Relaxed structures from a DFT study of the etch step (*O)3Si(OH) + HF(g) + H2O(g) → (*O)2SiF(OH) + *OH + H2O(g) (HF breaking the Si-O back bond, with H2O as the proton's relay) on amorphous SiO2 with 1.4 free OH per nm²

They can include metastable forms, forms that only their symmetry keeps from distorting, and reference structures, such as a clean host or a free molecule. Many lattices were held, and may come from another functional. Learned potentials proposed many of the starting structures, and made any amorphous part.

A slab (1 F, 11 H, 59 O and 29 Si atoms), relaxed in r2SCAN+rVV10 with the first 34 atoms held:
100
Lattice="12.0481 0 0 -0.1842 12.0409 0 0 0 25" pbc="T T F"
H 6.495 8.504 6
H 1.397 2.37 6.221
H 5.891 4.253 6.189
H 11.44 11.547 6.235
O 0.269 11.591 6.618
O 0.771 2.226 6.933
O 8.161 3.645 7.092
H 10.633 4.226 7.212
Si 6.606 3.958 7.436
Si 6.571 8.685 7.449
Si 0.771 0.764 7.654
O 7.192 10.182 7.744
H 2.94 4.14 7.884
Si 9.444 3.98 8.027
O 5.941 2.668 8.148
O 7.549 7.546 8.092
O 5.076 8.57 8.086
O 2.237 0.405 8.21
O 6.488 5.182 8.481
O 9.145 0.083 8.704
O 11.695 0.874 8.784
O 9.067 5.368 8.81
O 3.884 10.753 8.875
O 9.703 2.679 8.951
Si 7.654 6.183 8.968
Si 7.948 10.878 9.001
Si 3.326 0.06 9.347
Si 10.2 1.178 9.301
Si 4.285 9.267 9.312
O 8.806 9.659 9.647
O 2.968 8.441 9.835
O 6.863 11.426 10.101
O 5.329 9.28 10.562
O 2.308 11.819 10.685
Si 3.067 4.281 9.36
O 3.136 5.875 9.52
O 4.477 1.136 9.643
Si 5.379 2.457 9.632
O 4.432 3.692 10.032
O 1.841 3.61 10.2
O 6.695 2.365 10.575
O 7.339 6.356 10.551
Si 2.871 7.03 10.592
O 10.389 1.056 10.876
O 1.399 6.763 11.224
Si 9.112 9.466 11.255
O 9.146 3.2 11.588
O 9.006 7.917 11.649
O 10.546 10.091 11.645
O 11.812 3.18 11.727
Si 1.38 3.312 11.735
O 4.085 7.113 11.672
Si 7.053 11.552 11.706
Si 7.723 2.474 11.788
Si 10.489 2.298 11.917
Si 7.716 6.994 12.001
Si 5.036 8.415 11.954
O 7.97 10.294 12.078
Si 1.986 0.274 12.152
O 8.155 0.868 12.177
O 2.05 1.914 12.247
O 0.265 11.882 12.431
O 6.446 7.879 12.506
O 5.743 11.86 12.607
O 1.747 4.618 12.666
Si 1.15 6.152 12.712
Si 11.261 10.752 12.942
O 4.254 9.367 12.995
O 6.988 3.066 13.061
O 8.025 5.887 13.143
O 10.357 1.621 13.345
O 11.673 6.101 13.272
O 2.748 11.603 13.26
O 1.853 7.31 13.641
O 0.122 9.597 13.632
Si 9.152 0.572 13.943
Si 3.536 10.396 14.016
O 10.082 11.339 13.954
F 9.12 8.467 14.187
Si 6.177 0.03 14.266
Si 1.112 8.562 14.398
O 7.583 11.661 14.382
Si 7.31 2.697 14.621
Si 8.199 5.68 14.757
O 6.085 1.579 14.866
O 8.646 1.835 14.921
Si 11.353 6.268 14.883
O 2.398 9.515 14.862
O 4.766 11.138 14.855
O 9.784 5.909 15.115
H 9.258 8.866 15.065
O 7.591 4.19 15.226
O -0.007 7.735 15.337
O 7.359 6.75 15.631
O 0.176 5.212 15.759
H 10.108 10.364 15.761
H 11.862 4.327 15.853
H 6.554 6.43 16.042
H 10.732 9.06 16.283
O 9.904 9.566 16.273

A slab (1 F, 11 H, 59 O and 29 Si atoms), relaxed in r2SCAN+rVV10 with the first 34 atoms held:
100
Lattice="12.0481 0 0 -0.1842 12.0409 0 0 0 25" pbc="T T F"
H 6.495 8.504 6
H 1.397 2.37 6.221
H 5.891 4.253 6.189
H 11.44 11.547 6.235
O 0.269 11.591 6.618
O 0.771 2.226 6.933
O 8.161 3.645 7.092
H 10.633 4.226 7.212
Si 6.606 3.958 7.436
Si 6.571 8.685 7.449
Si 0.771 0.764 7.654
O 7.192 10.182 7.744
H 2.94 4.14 7.884
Si 9.444 3.98 8.027
O 5.941 2.668 8.148
O 7.549 7.546 8.092
O 5.076 8.57 8.086
O 2.237 0.405 8.21
O 6.488 5.182 8.481
O 9.145 0.083 8.704
O 11.695 0.874 8.784
O 9.067 5.368 8.81
O 3.884 10.753 8.875
O 9.703 2.679 8.951
Si 7.654 6.183 8.968
Si 7.948 10.878 9.001
Si 3.326 0.06 9.347
Si 10.2 1.178 9.301
Si 4.285 9.267 9.312
O 8.806 9.659 9.647
O 2.968 8.441 9.835
O 6.863 11.426 10.101
O 5.329 9.28 10.562
O 2.308 11.819 10.685
Si 3.034 4.289 9.376
O 4.469 1.143 9.642
Si 5.366 2.466 9.626
O 3.042 5.88 9.581
O 4.417 3.704 10.023
O 1.815 3.617 10.224
O 6.7 2.357 10.54
O 7.311 6.418 10.529
Si 2.842 7.055 10.648
O 10.39 1.072 10.88
Si 9.126 9.447 11.263
O 1.411 6.881 11.386
O 9.113 3.194 11.628
O 4.092 7.113 11.689
O 10.571 10.031 11.684
Si 7.068 11.535 11.698
Si 7.696 2.447 11.78
O 11.78 3.205 11.751
Si 1.347 3.348 11.766
O 8.968 7.917 11.765
Si 10.471 2.304 11.942
Si 5.017 8.434 11.943
Si 7.633 7.005 12.001
O 7.996 10.291 12.078
Si 2 0.296 12.155
O 8.151 0.851 12.164
O 2.006 1.934 12.25
O 6.425 7.948 12.529
O 0.308 11.82 12.466
O 5.76 11.803 12.604
O 1.721 4.656 12.698
Si 1.068 6.178 12.821
O 4.211 9.415 12.908
O 6.876 2.988 13.021
Si 11.282 10.715 12.988
O 7.759 5.824 13.091
O 11.542 5.94 13.138
O 2.842 11.716 13.246
O 10.36 1.598 13.36
O 0.087 9.563 13.749
Si 9.151 0.571 13.949
O 1.595 7.281 13.915
Si 3.597 10.466 13.958
O 10.07 11.315 13.954
Si 6.018 11.988 14.258
O 7.61 11.629 14.392
Si 7.133 2.599 14.588
Si 10.775 6.039 14.575
F 10.126 7.502 14.577
Si 1.188 8.72 14.613
O 9.543 5.006 14.704
Si 7.963 5.382 14.65
O 8.548 1.86 14.845
O 2.519 9.63 14.822
O 5.982 1.464 14.853
O 4.841 11.045 14.859
O 7.127 4.085 15.233
O 7.553 6.637 15.591
H 10.131 10.229 15.654
O 11.745 5.83 15.833
H 0.163 6.64 16.122
O 0.55 8.384 16.059
H 9.636 8.936 16.273
H 11.764 8.886 16.277
H 7.064 6.434 16.392
O 10.264 9.653 16.425

A slab (1 F, 11 H, 59 O and 29 Si atoms), relaxed in r2SCAN+rVV10 with the first 34 atoms held:
100
Lattice="12.0481 0 0 -0.1842 12.0409 0 0 0 25" pbc="T T F"
H 6.495 8.504 6
H 1.397 2.37 6.221
H 5.891 4.253 6.189
H 11.44 11.547 6.235
O 0.269 11.591 6.618
O 0.771 2.226 6.933
O 8.161 3.645 7.092
H 10.633 4.226 7.212
Si 6.606 3.958 7.436
Si 6.571 8.685 7.449
Si 0.771 0.764 7.654
O 7.192 10.182 7.744
H 2.94 4.14 7.884
Si 9.444 3.98 8.027
O 5.941 2.668 8.148
O 7.549 7.546 8.092
O 5.076 8.57 8.086
O 2.237 0.405 8.21
O 6.488 5.182 8.481
O 9.145 0.083 8.704
O 11.695 0.874 8.784
O 9.067 5.368 8.81
O 3.884 10.753 8.875
O 9.703 2.679 8.951
Si 7.654 6.183 8.968
Si 7.948 10.878 9.001
Si 3.326 0.06 9.347
Si 10.2 1.178 9.301
Si 4.285 9.267 9.312
O 8.806 9.659 9.647
O 2.968 8.441 9.835
O 6.863 11.426 10.101
O 5.329 9.28 10.562
O 2.308 11.819 10.685
Si 3.063 4.283 9.361
O 3.133 5.877 9.524
O 4.478 1.135 9.643
Si 5.379 2.458 9.633
O 4.429 3.692 10.03
O 1.835 3.615 10.2
O 7.37 6.406 10.545
O 6.699 2.376 10.573
Si 2.868 7.032 10.596
O 10.387 1.052 10.875
O 1.396 6.768 11.232
Si 9.113 9.485 11.256
O 9.151 3.196 11.604
O 10.557 10.103 11.612
O 11.813 3.172 11.734
Si 1.38 3.316 11.737
O 4.083 7.116 11.674
Si 7.047 11.566 11.707
Si 7.72 2.482 11.795
O 9.005 7.965 11.779
Si 10.492 2.287 11.925
Si 7.705 7.003 12.014
Si 5.026 8.423 11.96
O 7.975 10.313 12.08
Si 1.998 0.285 12.152
O 8.151 0.875 12.173
O 2.061 1.923 12.243
O 0.272 11.896 12.425
O 6.44 7.895 12.511
O 5.741 11.868 12.611
O 1.743 4.621 12.668
Si 1.147 6.153 12.721
Si 11.275 10.761 12.914
O 4.243 9.379 12.991
O 6.977 3.07 13.062
O 8.011 5.872 13.121
O 10.373 1.588 13.343
O 11.669 6.097 13.282
O 2.753 11.617 13.262
O 1.847 7.311 13.649
O 0.112 9.584 13.595
Si 9.151 0.562 13.942
O 10.061 11.299 13.916
Si 3.536 10.408 14.021
Si 6.177 0.037 14.276
Si 1.112 8.572 14.391
O 7.584 11.653 14.381
Si 7.32 2.708 14.623
Si 8.142 5.714 14.756
O 6.098 1.584 14.871
O 8.653 1.832 14.905
Si 11.323 6.289 14.886
O 2.385 9.532 14.852
O 4.766 11.146 14.856
O 9.726 6.078 15.089
O 7.645 4.193 15.212
O -0.029 7.758 15.32
H 9.927 10.166 15.407
O 7.167 6.719 15.509
O 0.086 5.218 15.788
H 11.747 4.35 15.927
H 10.702 8.968 16.019
H 7.456 7.483 16.054
O 10.03 9.642 16.22
H 8.75 9.112 16.682
F 7.879 8.745 16.969

A slab (1 F, 11 H, 59 O and 29 Si atoms), relaxed in r2SCAN+rVV10 with the first 34 atoms held:
100
Lattice="12.0481 0 0 -0.1842 12.0409 0 0 0 25" pbc="T T F"
H 6.495 8.504 6
H 1.397 2.37 6.221
H 5.891 4.253 6.189
H 11.44 11.547 6.235
O 0.269 11.591 6.618
O 0.771 2.226 6.933
O 8.161 3.645 7.092
H 10.633 4.226 7.212
Si 6.606 3.958 7.436
Si 6.571 8.685 7.449
Si 0.771 0.764 7.654
O 7.192 10.182 7.744
H 2.94 4.14 7.884
Si 9.444 3.98 8.027
O 5.941 2.668 8.148
O 7.549 7.546 8.092
O 5.076 8.57 8.086
O 2.237 0.405 8.21
O 6.488 5.182 8.481
O 9.145 0.083 8.704
O 11.695 0.874 8.784
O 9.067 5.368 8.81
O 3.884 10.753 8.875
O 9.703 2.679 8.951
Si 7.654 6.183 8.968
Si 7.948 10.878 9.001
Si 3.326 0.06 9.347
Si 10.2 1.178 9.301
Si 4.285 9.267 9.312
O 8.806 9.659 9.647
O 2.968 8.441 9.835
O 6.863 11.426 10.101
O 5.329 9.28 10.562
O 2.308 11.819 10.685
Si 2.986 4.293 9.355
O 3.067 5.886 9.524
Si 5.343 2.503 9.633
O 4.482 1.143 9.652
O 4.344 3.701 10.008
O 1.754 3.633 10.202
O 6.605 2.619 10.634
O 7.396 6.404 10.553
Si 2.864 7.042 10.607
O 10.455 1.07 10.87
O 1.404 6.804 11.278
Si 9.107 9.517 11.274
O 9.165 3.239 11.555
O 4.095 7.12 11.669
O 10.528 10.163 11.71
Si 7.069 11.615 11.687
Si 7.727 2.512 11.765
Si 1.372 3.32 11.76
O 9.02 7.99 11.788
O 8.118 0.932 11.891
Si 10.46 2.297 11.916
O 11.81 3.16 11.859
Si 7.735 7.005 12.021
Si 5.049 8.42 11.958
O 7.963 10.336 12.086
Si 2.036 0.294 12.162
O 2.093 1.934 12.234
O 6.456 7.879 12.516
O 0.314 11.913 12.483
O 5.79 11.904 12.648
O 1.773 4.627 12.675
Si 1.19 6.162 12.757
O 4.294 9.382 13.008
Si 11.338 10.765 12.982
O 8.057 5.89 13.149
O 7.178 2.98 13.18
O 10.252 1.581 13.331
O 11.717 6.114 13.327
O 2.814 11.632 13.262
O 0.188 9.56 13.587
O 1.914 7.297 13.698
Si 3.603 10.428 14.029
O 10.249 11.327 14.133
Si 9.309 0.54 14.198
Si 6.257 0.059 14.288
O 7.698 11.709 14.314
Si 1.184 8.574 14.42
Si 7.504 2.655 14.743
Si 8.204 5.705 14.782
Si 11.371 6.322 14.924
O 2.449 9.554 14.868
O 4.841 11.164 14.868
O 6.246 1.562 14.983
O 9.768 6.153 15.112
O 8.811 1.764 15.207
O 7.824 4.164 15.272
O 0.041 7.778 15.362
H 10.16 10.175 15.526
O 7.181 6.605 15.608
H 7.304 7.569 15.727
O 0.096 5.235 15.842
H 11.713 4.392 16.005
F 7.582 9.153 16.021
H 10.631 8.871 16.198
H 8.549 9.285 16.164
O 9.985 9.59 16.285

A slab (1 F, 11 H, 59 O and 29 Si atoms), relaxed in r2SCAN+rVV10 with the first 34 atoms held:
100
Lattice="12.0481 0 0 -0.1842 12.0409 0 0 0 25" pbc="T T F"
H 6.495 8.504 6
H 1.397 2.37 6.221
H 5.891 4.253 6.189
H 11.44 11.547 6.235
O 0.269 11.591 6.618
O 0.771 2.226 6.933
O 8.161 3.645 7.092
H 10.633 4.226 7.212
Si 6.606 3.958 7.436
Si 6.571 8.685 7.449
Si 0.771 0.764 7.654
O 7.192 10.182 7.744
H 2.94 4.14 7.884
Si 9.444 3.98 8.027
O 5.941 2.668 8.148
O 7.549 7.546 8.092
O 5.076 8.57 8.086
O 2.237 0.405 8.21
O 6.488 5.182 8.481
O 9.145 0.083 8.704
O 11.695 0.874 8.784
O 9.067 5.368 8.81
O 3.884 10.753 8.875
O 9.703 2.679 8.951
Si 7.654 6.183 8.968
Si 7.948 10.878 9.001
Si 3.326 0.06 9.347
Si 10.2 1.178 9.301
Si 4.285 9.267 9.312
O 8.806 9.659 9.647
O 2.968 8.441 9.835
O 6.863 11.426 10.101
O 5.329 9.28 10.562
O 2.308 11.819 10.685
Si 2.975 4.293 9.353
O 3.063 5.886 9.522
Si 5.34 2.508 9.635
O 4.484 1.143 9.653
O 4.329 3.698 10.006
O 1.739 3.641 10.202
O 6.588 2.659 10.65
O 7.399 6.402 10.555
Si 2.867 7.042 10.604
O 10.473 1.082 10.87
O 1.409 6.807 11.28
Si 9.104 9.526 11.28
O 9.168 3.255 11.536
O 4.096 7.121 11.67
O 10.521 10.171 11.727
Si 7.072 11.628 11.682
O 8.123 0.943 11.829
Si 7.735 2.519 11.754
Si 1.368 3.321 11.761
O 9.021 7.994 11.786
Si 10.453 2.306 11.918
O 11.808 3.168 11.885
Si 7.743 7.006 12.02
Si 5.055 8.419 11.956
O 7.949 10.337 12.085
Si 2.031 0.295 12.161
O 2.093 1.935 12.229
O 6.457 7.869 12.52
O 0.314 11.914 12.496
O 5.789 11.938 12.636
O 1.784 4.627 12.676
Si 1.207 6.162 12.756
O 4.309 9.386 13.007
Si 11.329 10.77 13.007
O 7.226 2.955 13.197
O 8.073 5.892 13.151
O 10.209 1.61 13.337
O 11.734 6.115 13.33
O 2.822 11.64 13.258
O 0.207 9.558 13.57
O 1.928 7.296 13.702
Si 3.618 10.44 14.02
O 10.265 11.343 14.148
Si 9.335 0.534 14.233
Si 6.263 0.087 14.273
O 7.7 11.748 14.279
Si 1.205 8.587 14.403
Si 7.54 2.643 14.763
Si 8.234 5.696 14.778
Si 11.397 6.325 14.923
O 2.467 9.561 14.864
O 4.856 11.178 14.859
O 6.257 1.576 15.002
O 9.801 6.132 15.116
O 8.831 1.748 15.267
O 7.844 4.164 15.282
O 0.06 7.791 15.363
F 8.067 9.155 15.542
O 7.245 6.633 15.619
H 7.433 7.592 15.607
O 0.137 5.262 15.859
H 11.803 4.385 15.955
H 8.924 9.221 16.012
H 10.931 8.791 16.294
O 10.222 9.281 16.762
H 10.146 8.865 17.627

A slab (1 F, 11 H, 59 O and 29 Si atoms), relaxed in r2SCAN+rVV10 with the first 34 atoms held:
100
Lattice="12.0481 0 0 -0.1842 12.0409 0 0 0 25" pbc="T T F"
H 6.495 8.504 6
H 1.397 2.37 6.221
H 5.891 4.253 6.189
H 11.44 11.547 6.235
O 0.269 11.591 6.618
O 0.771 2.226 6.933
O 8.161 3.645 7.092
H 10.633 4.226 7.212
Si 6.606 3.958 7.436
Si 6.571 8.685 7.449
Si 0.771 0.764 7.654
O 7.192 10.182 7.744
H 2.94 4.14 7.884
Si 9.444 3.98 8.027
O 5.941 2.668 8.148
O 7.549 7.546 8.092
O 5.076 8.57 8.086
O 2.237 0.405 8.21
O 6.488 5.182 8.481
O 9.145 0.083 8.704
O 11.695 0.874 8.784
O 9.067 5.368 8.81
O 3.884 10.753 8.875
O 9.703 2.679 8.951
Si 7.654 6.183 8.968
Si 7.948 10.878 9.001
Si 3.326 0.06 9.347
Si 10.2 1.178 9.301
Si 4.285 9.267 9.312
O 8.806 9.659 9.647
O 2.968 8.441 9.835
O 6.863 11.426 10.101
O 5.329 9.28 10.562
O 2.308 11.819 10.685
Si 3.065 4.283 9.361
O 3.135 5.877 9.524
O 4.479 1.135 9.643
Si 5.38 2.457 9.633
O 4.431 3.692 10.031
O 1.837 3.615 10.2
O 7.369 6.406 10.544
O 6.701 2.372 10.572
Si 2.868 7.031 10.596
O 10.386 1.053 10.875
O 1.396 6.766 11.231
Si 9.112 9.485 11.256
O 9.151 3.197 11.605
O 10.557 10.103 11.612
O 11.814 3.172 11.732
Si 1.381 3.315 11.736
O 4.083 7.116 11.675
Si 7.047 11.566 11.707
Si 7.72 2.483 11.796
O 9.005 7.965 11.779
Si 10.493 2.288 11.925
Si 7.704 7.003 12.013
Si 5.026 8.422 11.96
O 7.974 10.313 12.08
Si 1.997 0.284 12.153
O 8.152 0.876 12.178
O 2.061 1.922 12.243
O 0.272 11.895 12.426
O 6.44 7.894 12.51
O 5.741 11.87 12.611
O 1.745 4.62 12.667
Si 1.149 6.152 12.72
Si 11.272 10.761 12.915
O 4.246 9.379 12.992
O 6.975 3.073 13.06
O 8.011 5.868 13.116
O 10.375 1.59 13.344
O 11.671 6.093 13.282
O 2.753 11.617 13.261
O 1.848 7.311 13.647
O 0.109 9.583 13.597
Si 9.148 0.566 13.938
O 10.056 11.301 13.913
Si 3.536 10.408 14.021
Si 6.176 0.041 14.276
Si 1.111 8.572 14.389
O 7.582 11.657 14.384
Si 7.316 2.713 14.621
Si 8.144 5.717 14.75
O 6.095 1.588 14.87
O 8.65 1.839 14.899
Si 11.326 6.284 14.886
O 2.384 9.532 14.85
O 4.766 11.147 14.857
O 9.73 6.065 15.088
O 7.636 4.199 15.211
O -0.027 7.754 15.318
H 9.879 10.14 15.408
O 7.183 6.754 15.479
O 0.09 5.215 15.79
H 11.739 4.355 15.947
H 10.711 8.967 15.996
H 7.49 7.439 16.113
O 10.025 9.62 16.217
H 8.804 9.028 16.768
F 7.988 8.603 17.124

A slab (1 F, 9 H, 58 O and 29 Si atoms), relaxed in r2SCAN+rVV10 with the first 34 atoms held:
97
Lattice="12.0481 0 0 -0.1842 12.0409 0 0 0 25" pbc="T T F"
H 6.495 8.504 6
H 1.397 2.37 6.221
H 5.891 4.253 6.189
H 11.44 11.547 6.235
O 0.269 11.591 6.618
O 0.771 2.226 6.933
O 8.161 3.645 7.092
H 10.633 4.226 7.212
Si 6.606 3.958 7.436
Si 6.571 8.685 7.449
Si 0.771 0.764 7.654
O 7.192 10.182 7.744
H 2.94 4.14 7.884
Si 9.444 3.98 8.027
O 5.941 2.668 8.148
O 7.549 7.546 8.092
O 5.076 8.57 8.086
O 2.237 0.405 8.21
O 6.488 5.182 8.481
O 9.145 0.083 8.704
O 11.695 0.874 8.784
O 9.067 5.368 8.81
O 3.884 10.753 8.875
O 9.703 2.679 8.951
Si 7.654 6.183 8.968
Si 7.948 10.878 9.001
Si 3.326 0.06 9.347
Si 10.2 1.178 9.301
Si 4.285 9.267 9.312
O 8.806 9.659 9.647
O 2.968 8.441 9.835
O 6.863 11.426 10.101
O 5.329 9.28 10.562
O 2.308 11.819 10.685
Si 2.95 4.303 9.364
O 4.472 1.153 9.649
Si 5.325 2.516 9.629
O 2.971 5.892 9.58
O 4.319 3.714 9.997
O 1.721 3.648 10.223
O 7.342 6.419 10.536
O 6.572 2.642 10.645
Si 2.84 7.068 10.652
O 10.489 1.104 10.874
Si 9.118 9.489 11.293
O 1.414 6.918 11.415
O 9.135 3.253 11.537
Si 7.718 2.491 11.746
O 4.091 7.122 11.69
Si 7.092 11.604 11.674
O 8.134 0.923 11.823
Si 1.327 3.356 11.779
O 8.98 7.948 11.792
O 10.536 10.085 11.817
Si 10.431 2.324 11.931
O 11.764 3.227 11.898
Si 5.041 8.433 11.944
Si 7.668 6.999 12.01
O 7.967 10.319 12.083
Si 2.032 0.296 12.168
O 2.004 1.942 12.239
O 6.434 7.912 12.533
O 0.372 11.78 12.562
O 5.809 11.893 12.624
O 1.762 4.665 12.713
Si 1.142 6.217 12.851
O 4.278 9.436 12.921
O 7.82 5.811 13.098
Si 11.335 10.693 13.116
O 7.183 2.897 13.186
O 2.936 11.767 13.229
O 10.2 1.623 13.349
O 11.635 5.97 13.263
O 0.121 9.474 13.801
O 1.703 7.275 13.962
Si 3.677 10.512 13.953
Si 9.33 0.56 14.249
O 10.26 11.37 14.19
Si 6.282 0.01 14.255
O 7.718 11.715 14.298
O 9.643 4.741 14.551
Si 8.128 5.323 14.622
Si 11.148 5.255 14.64
Si 1.289 8.721 14.672
Si 7.361 2.559 14.766
H 0.94 3.972 14.753
O 2.581 9.697 14.81
O 4.93 11.09 14.854
O 6.141 1.475 14.979
O 0.051 4.044 15.11
O 8.728 1.777 15.241
O 7.286 4.085 15.328
O 7.948 6.641 15.536
F 11.156 6.372 15.785
O 0.822 8.477 16.191
H 0.158 7.796 16.337
H 7.922 6.54 16.49

A slab (1 F, 9 H, 58 O and 29 Si atoms), relaxed in r2SCAN+rVV10 with the first 34 atoms held:
97
Lattice="12.0481 0 0 -0.1842 12.0409 0 0 0 25" pbc="T T F"
H 6.495 8.504 6
H 1.397 2.37 6.221
H 5.891 4.253 6.189
H 11.44 11.547 6.235
O 0.269 11.591 6.618
O 0.771 2.226 6.933
O 8.161 3.645 7.092
H 10.633 4.226 7.212
Si 6.606 3.958 7.436
Si 6.571 8.685 7.449
Si 0.771 0.764 7.654
O 7.192 10.182 7.744
H 2.94 4.14 7.884
Si 9.444 3.98 8.027
O 5.941 2.668 8.148
O 7.549 7.546 8.092
O 5.076 8.57 8.086
O 2.237 0.405 8.21
O 6.488 5.182 8.481
O 9.145 0.083 8.704
O 11.695 0.874 8.784
O 9.067 5.368 8.81
O 3.884 10.753 8.875
O 9.703 2.679 8.951
Si 7.654 6.183 8.968
Si 7.948 10.878 9.001
Si 3.326 0.06 9.347
Si 10.2 1.178 9.301
Si 4.285 9.267 9.312
O 8.806 9.659 9.647
O 2.968 8.441 9.835
O 6.863 11.426 10.101
O 5.329 9.28 10.562
O 2.308 11.819 10.685
Si 3.029 4.29 9.375
O 4.466 1.145 9.64
Si 5.362 2.469 9.625
O 3.035 5.88 9.583
O 4.412 3.707 10.021
O 1.811 3.616 10.222
O 6.688 2.369 10.546
O 7.311 6.417 10.529
Si 2.838 7.057 10.647
O 10.394 1.074 10.881
Si 9.127 9.448 11.267
O 1.401 6.888 11.378
O 9.107 3.201 11.61
O 11.767 3.22 11.742
O 4.083 7.117 11.693
O 10.578 10.01 11.701
Si 7.07 11.541 11.698
Si 7.694 2.451 11.777
Si 1.334 3.349 11.76
O 8.967 7.917 11.77
Si 10.463 2.312 11.936
Si 5.017 8.434 11.942
Si 7.634 7.003 12.001
O 7.996 10.294 12.077
Si 1.994 0.293 12.154
O 8.148 0.859 12.151
O 1.983 1.932 12.248
O 6.422 7.94 12.528
O 0.316 11.792 12.477
O 5.758 11.81 12.6
O 1.703 4.661 12.693
Si 1.056 6.183 12.81
O 4.217 9.42 12.907
O 6.894 2.994 13.031
Si 11.269 10.71 13.01
O 7.771 5.82 13.087
O 11.528 5.974 13.149
O 2.85 11.728 13.243
O 10.349 1.627 13.362
O 0.067 9.562 13.805
O 1.602 7.284 13.903
O 10.066 11.336 13.938
Si 9.16 0.573 13.96
Si 3.607 10.479 13.95
Si 6.02 12.001 14.253
O 7.608 11.641 14.383
Si 7.149 2.602 14.597
Si 10.817 6.029 14.619
Si 1.207 8.72 14.6
O 9.545 5.052 14.743
Si 7.957 5.399 14.653
F 10.276 7.522 14.771
O 2.526 9.639 14.813
O 5.986 1.475 14.855
O 8.556 1.857 14.871
O 4.842 11.059 14.858
O 7.148 4.089 15.242
O 7.493 6.663 15.545
O 11.841 5.673 15.807
H 0.321 6.426 16.118
O 0.657 8.327 16.088
H 7.197 6.489 16.441
H 11.879 8.743 16.352
